Relaxed structures: amorphous In18Ga8Te74

A learned potential made each cell by melting and quenching, and DFT then relaxed it at 0 K.

A cell of the glass, with its volume free (8 Ga, 18 In and 74 Te atoms), relaxed in r2SCAN+rVV10:
100
Lattice="15.2215 0 0 0 15.2215 0 0 0 15.2215" pbc="T T T"
Te 10.936 13.931 0.124
Te 12.185 8.182 0.437
In 0.454 13.955 0.779
Ga 9.939 6.934 0.998
Te 9.256 10.778 0.956
Te 14.751 4.035 1.116
Te 0.992 7.844 1.149
Te 6.879 2.673 1.539
Te 2.503 12.217 1.459
Ga 13.838 6.534 1.574
Te 6.131 14.167 1.886
Ga 6.736 8.022 2.313
Te 4.998 6.008 2.543
Te 14.485 10.175 2.844
In 7.361 11.859 2.781
Te 12.799 3.199 2.937
Ga 2.505 6.781 3.032
Te 15.149 0.424 3.078
Te 5.251 9.98 3.306
Te 9.293 2.985 3.36
Te 1.588 4.25 3.413
Te 8.99 7.273 3.501
In 10.358 9.942 3.516
Te 11.771 12.735 3.476
Te 10.03 0.166 3.614
Te 2.673 0.868 3.569
Te 12.702 5.869 3.951
Te 1.077 11.656 4.317
Te 12.836 8.911 4.682
Te 3.567 13.871 4.9
In 0.027 5.825 5.275
Te 1.93 7.893 5.303
Te 8.638 11.497 5.348
Te 5.102 2.57 5.355
In 14.806 14.102 5.518
In 7.761 3.438 5.676
Te 3.68 4.941 5.724
Te 12.769 12.12 6.002
In 6.401 9.885 6.057
In 10.757 0.232 6.297
Te 13.365 1.35 6.666
Te 8.814 5.704 6.967
Te 6.093 7.294 6.97
Te 6.688 14.904 6.97
Te 1.917 14.135 7.304
Te 8.636 1.58 7.705
Te 2.104 1.759 7.854
Te 11.085 4.155 7.881
Te 14.918 4.892 7.864
Te 11.23 8.601 7.92
Te 11.163 13.259 8.103
In 4.889 1.268 8.468
Te 5.381 11.201 8.558
Te 3.071 4.608 8.75
Te 2.532 8.522 8.739
Te 13.859 10.001 8.917
In 15.151 7.371 9.079
Te 7.98 12.137 9.064
Te 5.765 3.885 9.279
In 13.031 0.621 9.379
Te 1.331 11.016 9.406
In 11.499 6.333 9.605
Te 7.539 7.455 9.674
In 9.343 9.75 9.67
Te 15.203 14.016 9.808
Te 10.485 0.016 10.442
Te 9.346 3.773 10.835
In 1.58 1.166 10.899
In 5.802 9.415 10.915
Te 4.35 0.047 11.06
Te 14.048 2.463 11.26
Te 13.658 6.663 11.413
Te 3.303 8.065 11.501
Ga 13.286 9.334 11.522
Te 2.465 3.894 11.69
Te 9.593 6.406 11.787
In 4.999 2.599 12.15
Te 10.784 10.078 12.15
Te 2.44 12.603 12.395
In 10.727 13.118 12.403
Te 13.759 13.211 12.468
Te 7.793 13.39 12.539
Te 7.866 2.275 12.701
Ga 2.157 10.102 12.857
Ga 13.829 0.628 13.161
Te 5.952 10.916 13.285
Te 14.92 9.589 13.56
Te 6.483 5.974 13.718
Te 1.009 0.796 14.153
Te 1.617 5.884 14.364
Te 4.055 9.133 14.462
Te 3.993 13.379 14.598
Te 11.853 1.244 14.78
Ga 7.936 3.999 14.774
Te 7.719 15.002 14.894
Te 4.411 2.348 15.068
Te 10.377 4.655 15.134
Te 7.851 8.285 15.065
In 4.197 5.136 15.186
Te 13.343 12.307 15.17

A cell of the glass, with its volume free (8 Ga, 18 In and 74 Te atoms), relaxed in r2SCAN+rVV10:
100
Lattice="15.1781 0 0 0 15.1781 0 0 0 15.1781" pbc="T T T"
In 15.156 4.56 0.04
Te 1.271 7.042 0.11
Te 7.351 11.309 0.111
Ga 0.251 11.257 0.188
In 3.671 13.493 0.467
Te 8.182 4.827 0.633
Te 10.985 7.932 0.874
In 14.974 15.083 1.179
Te 9.873 14.949 1.266
Te 4.66 11.055 1.419
Te 13.605 12.635 1.53
Te 6.392 1.459 1.752
Te 12.994 1.714 2
Te 7.02 7.041 2.132
Te 1.762 10.631 2.345
Te 9.084 11.071 2.328
Te 2.341 15.078 2.415
Te 0.395 3.253 2.453
Te 3.259 4.648 2.545
Te 12.929 8.915 2.457
Te 8.7 3.372 3.077
Te 2.774 7.388 3.07
In 9.564 7.578 3.408
Te 11.304 5.105 3.55
Te 13.8 6.534 3.919
Te 5.66 15.098 3.902
In 1.844 12.849 4.193
In 6.778 5.193 4.305
Te 7.379 10.902 4.44
Te 11.189 9.649 4.83
Te 4.647 8.277 4.886
Te 10.664 13.854 4.925
Te 4.424 3.891 4.989
In 7.799 13.624 4.984
Te 14.412 13.092 5.3
Te 13.311 2.103 5.501
Te 0.675 9.267 5.641
Te 0.884 4.941 5.992
Te 3.976 12.316 5.981
Te 8.218 6.737 6.185
Te 2.162 0.885 6.318
In 10.337 4.861 6.257
Ga 11.169 0.863 6.41
Te 9.075 2.4 6.41
In 13.12 8.162 6.39
Ga 14.008 3.877 7.309
Ga 3.777 7.956 7.325
In 14.71 0.08 7.374
In 15.079 11.357 7.493
Te 5.331 2.236 7.63
Te 1.198 7.194 7.581
Te 9.923 10.003 7.742
Ga 3.009 13.985 7.728
In 10.312 12.873 7.75
Te 7.704 14.127 7.834
Te 12.32 5.814 7.999
Te 7.028 9.916 8.046
Te 5.313 6.052 8.34
In 2.579 2.572 8.665
Te 13.023 9.929 8.699
Te 12.047 14.93 8.672
Te 3.453 10.092 8.837
Te 14.891 2.443 9.302
Te 0.944 13.309 9.251
Te 4.909 14.835 9.514
Ga 7.267 12.077 9.554
Te 7.065 2.923 9.69
Te 3.177 5.185 9.989
In 6.894 7.643 10.199
Te 9.748 7.227 10.288
Te 11.8 3.112 10.673
Te 9.62 12.108 10.75
Te 14.264 6.87 10.989
Te 3.057 1.002 11.098
Te 2.088 9.314 11.238
Te 5.307 12.538 11.188
In 4.99 3.386 11.571
Te 9.622 4.371 11.916
Ga 13.608 4.555 11.934
Te 9.219 14.651 11.874
In 1.524 6.486 12.39
Te 6.695 9.517 12.351
Te 6.634 5.652 12.453
Te 12.868 11.113 12.525
Te 0.863 3.575 12.667
Te 9.307 8.503 12.719
Te 12.502 14.988 13.006
Te 0.107 0.059 13.575
Te 3.521 10.11 13.556
Te 1.84 12.542 13.607
Te 4.26 6.355 13.939
Te 9.013 2.404 13.963
Te 14.413 9.303 13.969
Te 10.696 11.365 14.199
Te 4.127 3.62 14.318
Te 12.487 4.889 14.371
In 8.126 13.984 14.427
Te 5.509 0.115 14.473
In 11.756 2.133 14.606
Ga 11.656 13.551 15.151

A cell of the glass, with its volume free (8 Ga, 18 In and 74 Te atoms), relaxed in r2SCAN+rVV10:
100
Lattice="15.2601 0 0 0 15.2601 0 0 0 15.2601" pbc="T T T"
Te 9.311 8.434 0.051
Te 2.906 11.413 0.322
Te 13.99 12.969 0.453
Te 5.243 1.72 0.572
Ga 6.211 6.066 0.572
Te 1.535 7.355 0.598
Te 6.535 12.909 0.699
Te 14.469 0.306 1.243
Te 10.969 2.688 1.216
Te 2.962 0.422 1.407
Te 3.575 5.434 1.396
Ga 4.109 13.275 1.738
Te 10.494 13.352 2.015
Te 15.101 3.622 2.389
Te 7.613 5.137 2.494
In 14.994 6.482 2.609
Te 7.291 1.316 2.715
Te 12.19 7.089 2.726
Te 8.626 9.739 2.745
Ga 8.01 13.962 2.659
In 12.102 0.499 2.972
Te 0.39 11.068 2.959
Te 4.912 9.223 3.331
In 11.268 4.444 3.435
In 3.619 6.749 3.859
Te 2.817 2.249 4.113
In 7.427 7.409 4.085
Te 13.368 11.441 4.443
Te 4.443 13.269 4.36
In 5.132 0.727 4.557
Te 13.483 3.03 4.553
Te 9.703 1.272 4.657
Te 0.654 15.186 4.719
Te 1.094 6.999 5.081
Te 7.438 13.033 5.052
Te 9.808 10.206 5.226
Te 13.348 14.171 5.236
In 1.476 9.852 5.297
In 11.722 8.099 5.381
Te 9.47 4.136 5.576
Te 5.442 5.835 5.788
Te 4.293 10.028 5.958
Te 10.191 12.921 6.093
Te 9.288 6.893 6.299
Te 1.913 3.416 6.614
Te 6.145 2.017 6.845
Ga 0.714 1.017 7.1
Te 10.089 0.355 7.319
Te 13.683 8.156 7.329
Te 0.444 11.508 7.328
Ga 4.788 7.787 7.385
Te 13.186 5.443 7.6
In 7.376 15.157 8.226
Te 13.635 1.169 8.305
In 3.825 2.298 8.444
Te 7.103 8.474 8.541
Te 2.914 11.706 8.596
Te 6.622 12.538 8.707
Te 2.72 7.166 8.763
Te 2.217 0.1 9.11
Te 10.313 9.837 9.311
Te 13.165 13.443 9.3
Te 6.57 5.096 9.605
Te 11.608 5.589 9.849
Te 8.929 3.406 10.019
In 9.027 12.231 10.073
Te 10.726 14.551 10.235
Te 12.682 10.692 10.431
Te 0.456 4.241 10.479
In 15.229 1.385 10.707
Te 7.744 1.053 10.764
Te 4.567 3.567 10.821
In 3.38 8.682 10.943
Te 6.212 9.363 11.009
Te 1.877 11.108 11.154
Ga 13.246 4.395 11.536
Te 15.068 7.779 11.846
In 6.696 6.642 12.112
Te 5.056 14.442 12.219
Te 12.713 1.912 12.287
Te 9.587 7.236 12.544
Ga 11.645 11.244 12.824
In 1.384 5.641 12.89
Te 2.982 1.61 12.967
Te 9.033 11.632 12.951
Te 3.862 7.044 13.138
Te 0.893 15.018 13.071
In 2.933 12.906 13.219
Te 12.677 13.69 13.35
Te 6.825 4.395 13.879
Te 10.054 4.838 13.945
Te 12.891 5.585 13.916
Te 15.068 9.571 13.929
Te 8.703 0.978 14.189
Ga 6.426 15.033 14.39
Te 1.235 3.352 14.535
In 10.041 13.866 14.52
Te 12.378 9.661 14.768
In 13.456 2.89 14.95
Te 6.52 8.619 15.179

A cell of the glass, with its volume free (8 Ga, 18 In and 74 Te atoms), relaxed in r2SCAN+rVV10:
100
Lattice="15.2049 0 0 0 15.2049 0 0 0 15.2049" pbc="T T T"
Te 13.058 5.206 0.115
In 11.854 11.065 0.141
Ga 0.151 13.264 0.172
Ga 4.586 12.737 0.513
Te 1.959 4.112 0.771
Te 4.849 7.99 0.84
In 7.382 6.742 1.347
In 8.484 11.874 1.34
Te 4.882 3.786 1.453
Te 7.891 3.955 1.577
Te 1.652 9.899 1.81
Te 2.29 13.187 1.774
Te 11.143 2.094 2.017
Te 0.654 7.336 1.988
Te 13.668 12.254 2.019
Te 8.264 0.528 2.179
Te 13.625 3.42 2.173
Te 10.196 9.685 2.187
Te 5.932 11.487 2.344
Te 13.236 7.963 2.444
Te 2.32 0.773 2.79
In 12.129 14.561 2.809
In 5.326 0.894 2.888
Te 9.525 13.65 3.685
Ga 4.14 4.458 3.939
In 9.552 3.686 3.966
Te 7.449 7.104 4.186
Te 4.304 7.028 4.378
Te 1.859 3.296 4.5
Te 10.27 6.437 4.501
Te 11.063 10.899 4.594
Te 13.424 0.818 4.835
In 13.412 8.975 5.142
Te 6.2 14.052 5.066
Te 5.706 2.695 5.194
Te 0.143 11.195 5.266
Te 0.622 14.815 5.394
Te 2.255 9.463 5.547
Te 0.577 7.045 5.682
Te 13.728 4.748 5.829
In 3.262 1.492 6.249
Te 8.347 9.982 6.422
Te 9.861 2.37 6.45
Te 3.881 13.927 6.517
In 7.522 0.799 6.775
In 5.05 7.194 7.148
Te 7.175 5.338 7.155
In 9.482 7.216 7.329
Te 11.727 13.039 7.331
Te 5.688 9.898 7.451
Te 0.35 12.946 7.544
Te 12.212 8.519 7.712
Ga 12.785 5.961 7.932
In 15.047 3.369 7.997
Ga 0.831 7.323 8.273
Te 9.307 14.058 8.334
Te 13.242 1.401 8.597
Te 2.529 2.422 8.883
Te 10.692 4.726 8.894
Te 3.147 6.317 9.039
In 8.829 11.27 8.979
Te 6.243 0.407 9.281
Te 0.231 9.653 9.332
Te 14.651 5.618 9.737
Te 12.942 12.688 9.806
Te 7.239 4.649 9.879
Te 2.812 10.521 9.867
Te 1.976 15.103 9.93
Te 8.836 8.241 9.996
Te 6.283 11.229 10.274
Ga 7.63 2.15 10.596
In 14.729 1.018 10.879
Te 10.145 1.049 11.009
Ga 3.28 8.214 10.957
Te 10.6 6.49 11.218
Te 10.832 11.452 11.155
Te 12.879 8.347 11.497
Te 5.726 7.615 11.809
Te 0.511 3.387 12.165
In 9.491 13.726 12.195
Te 6.824 13.019 12.44
Te 4.77 5.055 12.492
Te 1.443 7.601 12.799
Te 13.134 14.978 12.835
Te 3.65 0.318 13.129
Te 7.474 3.201 13.08
Te 12.915 3.62 13.087
Te 0.036 12.134 13.06
Te 4.013 11.351 13.502
Te 10.055 2.121 13.618
Ga 5.628 9.326 13.921
Te 8.103 10.272 13.889
Te 13.074 8.722 14.202
In 1.496 10.081 14.213
In 1.655 1.87 14.27
In 3.224 6.171 14.505
Te 9.196 7.745 14.678
Te 10.31 13.515 14.975
Te 14.406 0.548 15.201
Te 5.593 15.14 15.165

A cell of the glass, with its volume free (8 Ga, 18 In and 74 Te atoms), relaxed in r2SCAN+rVV10:
100
Lattice="15.2921 0 0 0 15.2921 0 0 0 15.2921" pbc="T T T"
Te 1.96 2.43 0.015
Te 6.646 1.661 0.399
Te 14.762 3.751 0.462
Te 5.061 5.536 0.568
Ga 12.559 15.268 0.604
Te 1.296 13.1 0.748
Ga 3.786 14.157 1.159
Te 12.161 12.737 1.274
Te 7.689 5.622 1.392
Te 1.958 8.722 1.681
Te 9.877 2.912 1.842
Te 11.369 5.239 1.804
In 1.004 0.525 1.882
Ga 7.53 8.183 1.988
Te 9.797 9.551 2.127
In 9.571 13.761 2.092
Te 4.893 11.996 2.179
Te 6.99 15.067 2.323
Ga 2.379 11.254 2.449
Te 13.699 1.063 2.744
In 4.044 7.07 2.712
Te 3.512 0.573 3.265
Te 13.466 9.193 3.719
Te 8.567 11.617 3.86
Te 0.193 5.048 4.131
In 0.54 7.867 4.119
Te 5.974 8.574 4.123
Te 6.245 3.183 4.195
Te 12.525 4.514 4.245
Te 3.079 4.875 4.283
Te 10.435 0.517 4.389
Te 15.042 13.941 4.413
In 4.159 13.5 4.746
Te 1.758 11.837 4.975
In 7.688 0.805 5.052
Te 8.614 4.574 5.127
Te 11.16 11.469 5.685
Te 6.872 13.411 5.745
Te 11.104 6.177 6
In 7.187 6.775 6.051
Te 2.306 8.64 6.177
Te 12.96 8.433 6.335
In 11.333 14.112 6.398
Ga 3.024 6.226 6.558
In 5.203 3.11 6.822
Te 14.124 14.626 6.99
Te 8.972 8.578 7.171
Te 13.59 11.21 7.297
Te 2.586 2.042 7.388
Te 3.363 14.551 7.494
Te 13.848 2.309 7.611
Te 7.451 1.716 7.886
Te 5.305 5.719 7.888
Te 11.13 2.565 7.96
Te 14.4 5.428 8.132
Te 6.091 11.576 8.396
Te 1.8 4.961 8.533
Te 1.742 11.61 8.963
Te 10.233 14.352 9.02
In 5.515 0.1 9.151
Te 5.694 9.035 9.425
Ga 12.423 10.798 9.648
In 9.546 7.618 9.728
Te 9.966 11.685 9.698
Te 0.979 9.074 9.849
Te 12.294 8.155 10.084
Te 0.865 0.672 10.463
Te 4.238 2.236 10.534
Te 8.795 5.068 10.668
In 10.688 2.401 10.801
Te 6.034 13.085 10.77
In 13.966 5.438 10.928
In 3.491 8.662 11.152
In 3.186 12.51 11.19
Te 12.235 15.196 11.186
Te 7.989 9.299 11.527
Te 13.853 12.052 11.52
Te 0.755 3.181 11.689
Te 8.238 1.104 11.807
Te 6.403 3.157 11.935
Te 4.341 6.163 11.955
Te 12.015 4.197 12.605
In 0.213 9.927 12.562
Te 1.833 14.49 12.61
Te 0.551 6.559 12.812
Te 10.18 13.849 13.046
In 6.571 7.28 13.202
Te 3.011 10.539 13.246
Ga 14.089 2.771 13.436
Te 10.282 9.245 13.39
Te 13.976 0.172 13.664
Te 8.614 5.439 13.679
In 11.997 11.598 13.722
Te 4.501 0.292 14.361
Te 8.14 12.872 14.837
Te 14.013 9.713 14.955
Te 10.346 1.091 15.078
Te 14.312 6.671 15.088
Ga 8.678 10.357 15.12
Te 6.239 9.278 15.206

A cell of the glass, with its volume free (8 Ga, 18 In and 74 Te atoms), relaxed in r2SCAN+rVV10:
100
Lattice="15.2816 0 0 0 15.2816 0 0 0 15.2816" pbc="T T T"
In 10.898 3.176 0.258
Te 4.118 5.437 0.255
In 1.911 11.47 0.336
In 4.357 2.633 0.437
Te 14.284 11.954 0.562
Te 8.26 4.201 0.802
Te 8.224 0.198 0.852
Te 0.188 3.527 0.961
Te 12.541 0.913 1.083
Te 7.019 8.289 1.076
Ga 7.748 10.818 1.279
Te 1.906 1.302 1.411
Te 10.369 10.965 1.357
In 1.569 6.081 1.738
In 9.662 6.665 2.034
Te 3.27 13.336 2.063
Te 14.119 9.412 2.414
Te 10.55 15.046 2.525
Te 5.657 2.665 3.012
Te 11.548 4.471 2.968
Te 3.175 8.106 3.043
Te 6.478 15.123 2.978
Te 1.446 10.192 3.193
Te 14.258 6.653 3.356
Te 6.91 12.096 3.511
Te 0.038 13.395 3.52
Te 9.175 3.162 3.612
Te 10.379 9.061 3.611
Ga 3.163 2.173 3.654
Te 12.655 12.993 4.107
Te 2.475 4.538 4.341
Te 14.13 2.111 4.44
Te 8.17 5.701 4.653
Te 9.338 12.752 4.719
Te 7.97 8.853 5.063
Ga 0.356 0.138 5.152
Te 3.028 0.23 5.39
Ga 0.312 3.847 5.684
Te 14.471 6.195 6.137
Te 14.136 9.935 6.368
Te 10.387 0.689 6.584
Te 2.637 11.57 6.712
Te 2.402 7.258 6.848
Te 7.603 1.882 6.932
In 13.166 12.591 6.85
Te 5.219 3.81 7.045
In 9 4.456 7.091
Te 5.202 7.95 7.103
Ga 9.031 11.903 7.197
Te 6.508 12.85 7.304
Te 11.479 3.012 7.588
Te 9.297 9.342 7.573
Ga 1.201 9.562 7.609
Te 14.848 14.75 7.57
In 3.279 1.878 7.728
In 4.977 10.557 8.023
Te 0.729 3.036 8.185
Te 10.996 12.919 8.707
In 1.762 13.292 8.818
Te 12.551 6.358 8.873
In 13.365 9.048 8.931
Te 8.421 6.155 9.227
Te 2.225 5.392 9.379
In 5.829 5.062 9.575
In 7.928 1.461 9.771
Ga 5.785 13.517 9.787
Te 3.644 15.213 9.794
Te 11.097 10.282 10.11
Te 0.653 9.265 10.15
Te 10.573 2.482 10.36
Te 15.182 12.196 10.59
Te 4.42 11.407 10.675
Te 4.329 7.185 10.757
Te 7.899 14.244 11.023
Te 14.754 15.079 11.012
Te 6.028 2.844 11.177
Te 11.626 7.406 11.338
In 9.882 5.091 11.605
Te 2.604 3.286 11.691
Te 7.803 9.037 11.975
Te 13.33 2.546 12.554
Te 0.384 6.431 12.782
In 3.172 5.833 12.918
In 5.499 10.102 13.118
Te 2.424 13.166 13.211
Te 9.762 1.281 13.371
In 0.432 3.638 13.41
Te 12.079 15.062 13.431
Te 7.706 5.353 13.496
Te 13.076 11.118 13.462
Te 0.582 15.235 13.568
Te 12.104 4.964 13.786
Te 10.707 12.441 13.904
Te 5.703 0.955 14.003
Ga 8.466 7.826 14.158
Te 3.073 9.266 14.197
Te 6.863 12.216 14.446
Te 11.004 7.608 14.907
In 4.624 13.908 15.01
Te 15.055 7.612 15.248
